Relaxed crystal structures

Ta3W (Immm), relaxed in revTPSS:
{"group": "Immm", "cell": {"a": 3.236, "b": 4.592, "c": 9.195}, "sites": [["Ta", "2a", 0, 0, 0], ["Ta", "4j", 0.5, 0, 0.258], ["W", "2c", 0.5, 0.5, 0]]}
